Relaxed structures: P-3m1 PtS2(0001) on F-43m InP(100)

10 cells of PtS2(0001) on 6 of InP(100), with [1-100] along [001]; the film is strained by −0.7% and −4.4% in the plane and +3.9% along its normal. The learned potential PET-MAD placed the film on the substrate, for up to three pairs of terminations. DFT then relaxed up to 6 Å on each side of the interface, with the rest of the substrate held and the rest of the film rigid, and the same atoms of each slab alone.

The interface (48 In, 48 P, 50 Pt and 100 S atoms), relaxed in r2SCAN+rVV10:
246
Lattice="4.162 4.162 0 -12.4861 12.4861 0 0 0 61.44" pbc="T T F"
In -0.001 0.005 6.814
In -4.163 4.167 6.814
In -8.325 8.329 6.814
P 0.001 2.387 7.022
P 0.001 5.946 7.02
P -4.161 6.549 7.022
P -4.161 10.108 7.02
P -8.323 10.711 7.022
P -8.323 14.27 7.02
In 2.082 2.08 8.575
In -2.08 6.242 8.575
In 2.078 6.243 8.576
In -6.242 10.404 8.575
In -2.084 10.405 8.576
In -6.247 14.567 8.576
P -2.088 4.161 10.063
P 2.088 4.16 10.063
P -6.25 8.323 10.063
P -2.074 8.322 10.063
P -10.412 12.485 10.063
P -6.236 12.485 10.063
In 0 0 11.526
In -4.162 4.162 11.526
In 0 4.162 11.526
In -8.324 8.324 11.526
In -4.162 8.324 11.526
In -8.324 12.486 11.526
P 0 2.081 12.998
P -4.162 6.243 12.998
P 0 6.243 12.998
P -8.324 10.405 12.998
P -4.162 10.405 12.998
P -8.324 14.567 12.998
In -2.081 2.081 14.469
In 2.081 2.081 14.469
In -6.243 6.243 14.469
In -2.081 6.243 14.469
In -10.405 10.405 14.469
In -6.243 10.405 14.469
P -2.081 4.162 15.941
P 2.081 4.162 15.941
P -6.243 8.324 15.941
P -2.081 8.324 15.941
P -10.405 12.486 15.941
P -6.243 12.486 15.941
In 0 0 17.413
In -4.162 4.162 17.413
In 0 4.162 17.413
In -8.324 8.324 17.413
In -4.162 8.324 17.413
In -8.324 12.486 17.413
P 0 2.081 18.884
P -4.162 6.243 18.884
P 0 6.243 18.884
P -8.324 10.405 18.884
P -4.162 10.405 18.884
P -8.324 14.567 18.884
In -2.081 2.081 20.355
In 2.081 2.081 20.355
In -6.243 6.243 20.355
In -2.081 6.243 20.355
In -10.405 10.405 20.355
In -6.243 10.405 20.355
P -2.081 4.162 21.827
P 2.081 4.162 21.827
P -6.243 8.324 21.827
P -2.081 8.324 21.827
P -10.405 12.486 21.827
P -6.243 12.486 21.827
In 0 0 23.299
In -4.162 4.162 23.299
In 0 4.162 23.299
In -8.324 8.324 23.299
In -4.162 8.324 23.299
In -8.324 12.486 23.299
P 0.004 2.084 24.765
P -4.159 6.248 24.766
P -0.003 6.241 24.768
P -8.319 10.416 24.757
P -4.162 10.396 24.753
P -8.317 14.562 24.764
In -2.08 2.08 26.249
In -10.394 10.418 26.243
In -6.238 10.408 26.236
In -2.086 10.393 26.237
In -10.398 14.558 26.247
In -2.081 6.255 26.259
P 2.381 4.15 27.779
P -2.371 4.173 27.791
P -6.579 8.311 27.752
P -1.822 8.335 27.82
P -10.667 12.487 27.816
P -5.909 12.504 27.767
In 0.007 4.159 28.191
In -4.21 8.347 28.189
In -8.281 12.467 28.187
S -0.844 0.883 30.949
S -5.834 5.87 30.928
S -8.329 8.366 30.908
S -4.971 9.188 30.933
S -7.553 11.677 30.949
S -10.013 14.199 30.947
S -6.698 15.006 30.939
S -0.017 4.192 31.006
S -2.52 6.682 30.96
S 0.799 7.507 30.964
Pt 1.918 3.626 32.248
Pt -3.924 5.283 32.239
Pt -6.412 7.79 32.208
Pt -3.074 8.619 32.235
Pt -8.931 10.27 32.227
Pt -5.579 11.124 32.191
Pt -11.413 12.777 32.23
Pt -8.094 13.606 32.239
Pt -1.437 2.784 32.259
Pt -0.601 6.124 32.266
S 0.508 2.209 33.517
S -2.025 4.709 33.542
S 1.331 5.552 33.533
S -4.488 7.213 33.504
S -1.168 8.04 33.521
S -6.99 9.717 33.486
S -3.664 10.568 33.471
S -9.501 12.188 33.517
S -6.163 13.016 33.493
S -8.649 15.529 33.505
S -0.121 4.095 36.334
S 3.209 4.928 36.334
S -2.618 6.593 36.334
S 0.711 7.425 36.334
S -5.115 9.09 36.334
S -1.786 9.922 36.334
S -7.613 11.587 36.334
S -4.283 12.419 36.334
S -10.11 14.084 36.334
S -6.78 14.917 36.334
Pt -1.525 2.692 37.615
Pt 1.804 3.525 37.615
Pt -4.023 5.19 37.615
Pt -0.693 6.022 37.615
Pt -6.52 7.687 37.615
Pt -3.19 8.519 37.615
Pt -9.017 10.184 37.615
Pt -5.688 11.017 37.615
Pt -11.514 12.681 37.615
Pt -8.185 13.514 37.615
S 0.4 2.122 38.895
S -2.097 4.619 38.895
S 1.233 5.451 38.895
S -4.594 7.116 38.895
S -1.265 7.949 38.895
S -7.091 9.613 38.895
S -3.762 10.446 38.895
S -9.589 12.111 38.895
S -6.259 12.943 38.895
S -8.756 15.44 38.895
S -0.121 4.095 41.626
S 3.209 4.928 41.626
S -2.618 6.593 41.626
S 0.711 7.425 41.626
S -5.115 9.09 41.626
S -1.786 9.922 41.626
S -7.613 11.587 41.626
S -4.283 12.419 41.626
S -10.11 14.084 41.626
S -6.78 14.917 41.626
Pt -1.525 2.692 42.907
Pt 1.804 3.525 42.907
Pt -4.023 5.19 42.907
Pt -0.693 6.022 42.907
Pt -6.52 7.687 42.907
Pt -3.19 8.519 42.907
Pt -9.017 10.184 42.907
Pt -5.688 11.017 42.907
Pt -11.514 12.681 42.907
Pt -8.185 13.514 42.907
S 0.4 2.122 44.187
S -2.097 4.619 44.187
S 1.233 5.451 44.187
S -4.594 7.116 44.187
S -1.265 7.949 44.187
S -7.091 9.613 44.187
S -3.762 10.446 44.187
S -9.589 12.111 44.187
S -6.259 12.943 44.187
S -8.756 15.44 44.187
S -0.121 4.095 46.918
S 3.209 4.928 46.918
S -2.618 6.593 46.918
S 0.711 7.425 46.918
S -5.115 9.09 46.918
S -1.786 9.922 46.918
S -7.613 11.587 46.918
S -4.283 12.419 46.918
S -10.11 14.084 46.918
S -6.78 14.917 46.918
Pt -1.525 2.692 48.198
Pt 1.804 3.525 48.198
Pt -4.023 5.19 48.198
Pt -0.693 6.022 48.198
Pt -6.52 7.687 48.198
Pt -3.19 8.519 48.198
Pt -9.017 10.184 48.198
Pt -5.688 11.017 48.198
Pt -11.514 12.681 48.198
Pt -8.185 13.514 48.198
S 0.4 2.122 49.479
S -2.097 4.619 49.479
S 1.233 5.451 49.479
S -4.594 7.116 49.479
S -1.265 7.949 49.479
S -7.091 9.613 49.479
S -3.762 10.446 49.479
S -9.589 12.111 49.479
S -6.259 12.943 49.479
S -8.756 15.44 49.479
S -0.181 4.029 52.185
S 3.149 4.862 52.185
S -2.678 6.527 52.185
S 0.651 7.359 52.185
S -5.175 9.024 52.185
S -1.846 9.856 52.185
S -7.673 11.521 52.185
S -4.343 12.353 52.185
S -10.17 14.018 52.185
S -6.84 14.851 52.185
Pt -1.588 2.621 53.452
Pt 1.742 3.454 53.452
Pt -4.085 5.118 53.452
Pt -0.755 5.951 53.452
Pt -6.582 7.615 53.452
Pt -3.253 8.448 53.452
Pt -9.08 10.113 53.452
Pt -5.75 10.945 53.452
Pt -11.577 12.61 53.452
Pt -8.247 13.442 53.452
S 0.334 2.046 54.743
S -2.164 4.543 54.743
S 1.166 5.376 54.743
S -4.661 7.04 54.743
S -1.331 7.873 54.743
S -7.158 9.538 54.743
S -3.828 10.37 54.743
S -9.655 12.035 54.743
S -6.326 12.867 54.743
S -8.823 15.365 54.743

The strained slab of P-3m1 PtS2(0001) alone (50 Pt and 100 S atoms), relaxed in r2SCAN+rVV10:
150
Lattice="4.162 4.162 0 -12.4861 12.4861 0 0 0 38.4" pbc="T T F"
S -0.85 0.867 7.362
S -3.347 3.364 7.362
S -0.017 4.197 7.363
S -5.844 5.861 7.362
S -2.515 6.694 7.363
S -8.341 8.358 7.362
S -5.012 9.191 7.362
S -10.839 10.856 7.364
S -7.509 11.688 7.363
S -10.007 14.187 7.362
Pt -1.424 2.788 8.653
Pt 1.905 3.621 8.653
Pt -3.922 5.285 8.654
Pt -0.593 6.118 8.653
Pt -6.418 7.783 8.653
Pt -3.089 8.615 8.653
Pt -8.916 10.279 8.653
Pt -5.586 11.113 8.653
Pt -11.413 12.778 8.653
Pt -8.085 13.609 8.653
S 0.497 2.215 9.922
S -2 4.711 9.922
S 1.329 5.545 9.921
S -4.496 7.208 9.921
S -1.168 8.041 9.922
S -6.994 9.706 9.921
S -3.664 10.539 9.921
S -9.492 12.203 9.922
S -6.163 13.036 9.921
S -8.659 15.533 9.921
S -0.093 4.126 12.63
S 3.236 4.959 12.63
S -2.59 6.624 12.63
S 0.739 7.456 12.63
S -5.088 9.121 12.63
S -1.758 9.953 12.63
S -7.585 11.618 12.63
S -4.255 12.45 12.63
S -10.082 14.115 12.63
S -6.752 14.948 12.63
Pt -1.498 2.724 13.91
Pt 1.832 3.556 13.91
Pt -3.995 5.221 13.91
Pt -0.665 6.053 13.91
Pt -6.492 7.718 13.91
Pt -3.162 8.55 13.91
Pt -8.989 10.215 13.91
Pt -5.66 11.048 13.91
Pt -11.486 12.712 13.91
Pt -8.157 13.545 13.91
S 0.428 2.153 15.191
S -2.069 4.65 15.191
S 1.26 5.482 15.191
S -4.566 7.147 15.191
S -1.237 7.98 15.191
S -7.064 9.644 15.191
S -3.734 10.477 15.191
S -9.561 12.142 15.191
S -6.231 12.974 15.191
S -8.729 15.471 15.191
S -0.093 4.126 17.921
S 3.236 4.959 17.921
S -2.59 6.624 17.921
S 0.739 7.456 17.921
S -5.088 9.121 17.921
S -1.758 9.953 17.921
S -7.585 11.618 17.921
S -4.255 12.45 17.921
S -10.082 14.115 17.921
S -6.752 14.948 17.921
Pt -1.498 2.724 19.201
Pt 1.832 3.556 19.201
Pt -3.995 5.221 19.201
Pt -0.665 6.053 19.201
Pt -6.492 7.718 19.201
Pt -3.162 8.55 19.201
Pt -8.989 10.215 19.201
Pt -5.66 11.048 19.201
Pt -11.486 12.712 19.201
Pt -8.157 13.545 19.201
S 0.428 2.153 20.482
S -2.069 4.65 20.482
S 1.26 5.482 20.482
S -4.566 7.147 20.482
S -1.237 7.98 20.482
S -7.064 9.644 20.482
S -3.734 10.477 20.482
S -9.561 12.142 20.482
S -6.231 12.974 20.482
S -8.729 15.471 20.482
S -0.093 4.126 23.213
S 3.236 4.959 23.213
S -2.59 6.624 23.213
S 0.739 7.456 23.213
S -5.088 9.121 23.213
S -1.758 9.953 23.213
S -7.585 11.618 23.213
S -4.255 12.45 23.213
S -10.082 14.115 23.213
S -6.752 14.948 23.213
Pt -1.498 2.724 24.493
Pt 1.832 3.556 24.493
Pt -3.995 5.221 24.493
Pt -0.665 6.053 24.493
Pt -6.492 7.718 24.493
Pt -3.162 8.55 24.493
Pt -8.989 10.215 24.493
Pt -5.66 11.048 24.493
Pt -11.486 12.712 24.493
Pt -8.157 13.545 24.493
S 0.428 2.153 25.774
S -2.069 4.65 25.774
S 1.26 5.482 25.774
S -4.566 7.147 25.774
S -1.237 7.98 25.774
S -7.064 9.644 25.774
S -3.734 10.477 25.774
S -9.561 12.142 25.774
S -6.231 12.974 25.774
S -8.729 15.471 25.774
S -0.153 4.06 28.48
S 3.176 4.893 28.48
S -2.65 6.558 28.48
S 0.679 7.39 28.48
S -5.148 9.055 28.48
S -1.818 9.887 28.48
S -7.645 11.552 28.48
S -4.315 12.384 28.48
S -10.142 14.049 28.48
S -6.812 14.882 28.48
Pt -1.56 2.652 29.747
Pt 1.769 3.485 29.747
Pt -4.057 5.149 29.747
Pt -0.728 5.982 29.747
Pt -6.555 7.646 29.747
Pt -3.225 8.479 29.747
Pt -9.052 10.144 29.747
Pt -5.722 10.976 29.747
Pt -11.549 12.641 29.747
Pt -8.219 13.473 29.747
S 0.361 2.077 31.038
S -2.136 4.574 31.038
S 1.194 5.407 31.038
S -4.633 7.071 31.038
S -1.303 7.904 31.038
S -7.13 9.569 31.038
S -3.801 10.401 31.038
S -9.627 12.066 31.038
S -6.298 12.898 31.038
S -8.795 15.396 31.038

The interface (48 In, 48 P, 50 Pt and 100 S atoms), relaxed in r2SCAN+rVV10:
246
Lattice="4.162 4.162 0 -12.4861 12.4861 0 0 0 64" pbc="T T F"
P 0.004 6.188 7.493
P -4.158 10.35 7.493
P -8.32 14.512 7.493
In -1.606 6.25 9.315
In 1.602 6.253 9.326
In -5.768 10.412 9.315
In -2.56 10.415 9.326
In -9.93 14.574 9.315
In -6.722 14.577 9.326
P -2.086 4.17 10.727
P 2.081 4.167 10.724
P -6.248 8.332 10.727
P -2.081 8.329 10.724
P -10.41 12.494 10.727
P -6.243 12.491 10.724
In -0.003 0.025 12.222
In -0.002 4.137 12.218
In -4.165 4.187 12.222
In -8.328 8.349 12.222
In -4.164 8.3 12.218
In -8.326 12.461 12.218
P 0 2.081 13.687
P -4.162 6.243 13.687
P 0 6.243 13.687
P -8.324 10.405 13.687
P -4.162 10.405 13.687
P -8.324 14.567 13.687
In -2.081 2.081 15.158
In 2.081 2.081 15.158
In -6.243 6.243 15.158
In -2.081 6.243 15.158
In -10.405 10.405 15.158
In -6.243 10.405 15.158
P -2.081 4.162 16.63
P 2.081 4.162 16.63
P -6.243 8.324 16.63
P -2.081 8.324 16.63
P -10.405 12.486 16.63
P -6.243 12.486 16.63
In 0 0 18.101
In -4.162 4.162 18.101
In 0 4.162 18.101
In -8.324 8.324 18.101
In -4.162 8.324 18.101
In -8.324 12.486 18.101
P 0 2.081 19.573
P -4.162 6.243 19.573
P 0 6.243 19.573
P -8.324 10.405 19.573
P -4.162 10.405 19.573
P -8.324 14.567 19.573
In -2.081 2.081 21.044
In 2.081 2.081 21.044
In -6.243 6.243 21.044
In -2.081 6.243 21.044
In -10.405 10.405 21.044
In -6.243 10.405 21.044
P -2.081 4.162 22.515
P 2.081 4.162 22.515
P -6.243 8.324 22.515
P -2.081 8.324 22.515
P -10.405 12.486 22.515
P -6.243 12.486 22.515
In 0 0 23.987
In -4.162 4.162 23.987
In 0 4.162 23.987
In -8.324 8.324 23.987
In -4.162 8.324 23.987
In -8.324 12.486 23.987
P 0 2.081 25.459
P -4.162 6.243 25.459
P 0 6.243 25.459
P -8.324 10.405 25.459
P -4.162 10.405 25.459
P -8.324 14.567 25.459
In 2.05 2.063 26.932
In 2.113 6.193 26.866
In -2.106 6.307 26.902
In -6.227 10.39 27.012
In -2.085 10.353 26.967
In -10.386 10.462 26.954
P -2.144 4.149 28.182
P 2.074 4.155 28.353
P -6.214 8.224 28.545
P -2.096 8.309 28.52
P -10.401 12.535 28.472
P -6.316 12.545 28.465
In -0.091 4.607 29.663
In 0.074 7.459 29.745
In -8.384 8.62 29.875
In -8.384 16.385 29.887
In -4.124 7.686 30.001
In -8.427 13.351 29.979
P -3.007 5.426 30.803
P -7.618 10.917 30.768
P -0.652 2.361 30.872
S -4.496 11.334 32.517
S -5.327 8.017 32.596
S -2.068 8.73 32.693
S -7.889 10.504 32.791
S -10.398 12.934 32.793
S -7.057 13.779 32.754
S -0.421 2.817 32.874
S 2.894 3.752 32.857
S -2.983 5.441 32.896
S 0.423 6.24 32.886
Pt -5.935 9.936 33.936
Pt -2.606 10.717 33.892
Pt -5.114 13.173 33.971
Pt 1.523 2.324 34.15
Pt -1.021 4.87 34.131
Pt -3.513 7.428 34.054
Pt -0.2 8.17 34.13
Pt -8.458 12.393 34.083
Pt -7.632 15.672 34.093
Pt 2.322 5.648 34.185
S -7.31 8.442 35.203
S -4.042 9.415 35.239
S -4.952 6.002 35.303
S -9.842 10.922 35.319
S -6.505 11.789 35.305
S 0.119 0.914 35.424
S -2.417 3.456 35.42
S 0.882 4.227 35.427
S -1.66 6.825 35.414
S -8.999 14.271 35.414
S -0.511 2.843 38.164
S 2.819 3.675 38.164
S -3.008 5.34 38.164
S 0.322 6.173 38.164
S -5.505 7.838 38.164
S -2.175 8.67 38.164
S -8.002 10.335 38.164
S -4.673 11.167 38.164
S -10.499 12.832 38.164
S -7.17 13.664 38.164
Pt 1.415 2.273 39.444
Pt -1.083 4.77 39.444
Pt 2.247 5.602 39.444
Pt -3.58 7.267 39.444
Pt -0.25 8.099 39.444
Pt -6.077 9.764 39.444
Pt -2.747 10.597 39.444
Pt -8.574 12.262 39.444
Pt -5.245 13.094 39.444
Pt -7.742 15.591 39.444
S 0.011 0.87 40.725
S -2.486 3.367 40.725
S 0.843 4.199 40.725
S -4.984 5.864 40.725
S -1.654 6.696 40.725
S -7.481 8.361 40.725
S -4.151 9.194 40.725
S -9.978 10.858 40.725
S -6.648 11.691 40.725
S -9.146 14.188 40.725
S -0.511 2.843 43.455
S 2.819 3.675 43.455
S -3.008 5.34 43.455
S 0.322 6.173 43.455
S -5.505 7.838 43.455
S -2.175 8.67 43.455
S -8.002 10.335 43.455
S -4.673 11.167 43.455
S -10.499 12.832 43.455
S -7.17 13.664 43.455
Pt 1.415 2.273 44.736
Pt -1.083 4.77 44.736
Pt 2.247 5.602 44.736
Pt -3.58 7.267 44.736
Pt -0.25 8.099 44.736
Pt -6.077 9.764 44.736
Pt -2.747 10.597 44.736
Pt -8.574 12.262 44.736
Pt -5.245 13.094 44.736
Pt -7.742 15.591 44.736
S 0.011 0.87 46.016
S -2.486 3.367 46.016
S 0.843 4.199 46.016
S -4.984 5.864 46.016
S -1.654 6.696 46.016
S -7.481 8.361 46.016
S -4.151 9.194 46.016
S -9.978 10.858 46.016
S -6.648 11.691 46.016
S -9.146 14.188 46.016
S -0.511 2.843 48.747
S 2.819 3.675 48.747
S -3.008 5.34 48.747
S 0.322 6.173 48.747
S -5.505 7.838 48.747
S -2.175 8.67 48.747
S -8.002 10.335 48.747
S -4.673 11.167 48.747
S -10.499 12.832 48.747
S -7.17 13.664 48.747
Pt 1.415 2.273 50.027
Pt -1.083 4.77 50.027
Pt 2.247 5.602 50.027
Pt -3.58 7.267 50.027
Pt -0.25 8.099 50.027
Pt -6.077 9.764 50.027
Pt -2.747 10.597 50.027
Pt -8.574 12.262 50.027
Pt -5.245 13.094 50.027
Pt -7.742 15.591 50.027
S 0.011 0.87 51.308
S -2.486 3.367 51.308
S 0.843 4.199 51.308
S -4.984 5.864 51.308
S -1.654 6.696 51.308
S -7.481 8.361 51.308
S -4.151 9.194 51.308
S -9.978 10.858 51.308
S -6.648 11.691 51.308
S -9.146 14.188 51.308
S -0.57 2.777 54.014
S 2.759 3.609 54.014
S -3.068 5.274 54.014
S 0.262 6.107 54.014
S -5.565 7.772 54.014
S -2.235 8.604 54.014
S -8.062 10.269 54.014
S -4.732 11.101 54.014
S -10.559 12.766 54.014
S -7.23 13.598 54.014
Pt 1.352 2.201 55.281
Pt -1.145 4.698 55.281
Pt 2.185 5.531 55.281
Pt -3.642 7.196 55.281
Pt -0.313 8.028 55.281
Pt -6.14 9.693 55.281
Pt -2.81 10.525 55.281
Pt -8.637 12.19 55.281
Pt -5.307 13.023 55.281
Pt -7.804 15.52 55.281
S -0.056 0.794 56.572
S -2.553 3.291 56.572
S 0.777 4.123 56.572
S -5.05 5.788 56.572
S -1.721 6.621 56.572
S -7.548 8.285 56.572
S -4.218 9.118 56.572
S -10.045 10.783 56.572
S -6.715 11.615 56.572
S -9.212 14.112 56.572
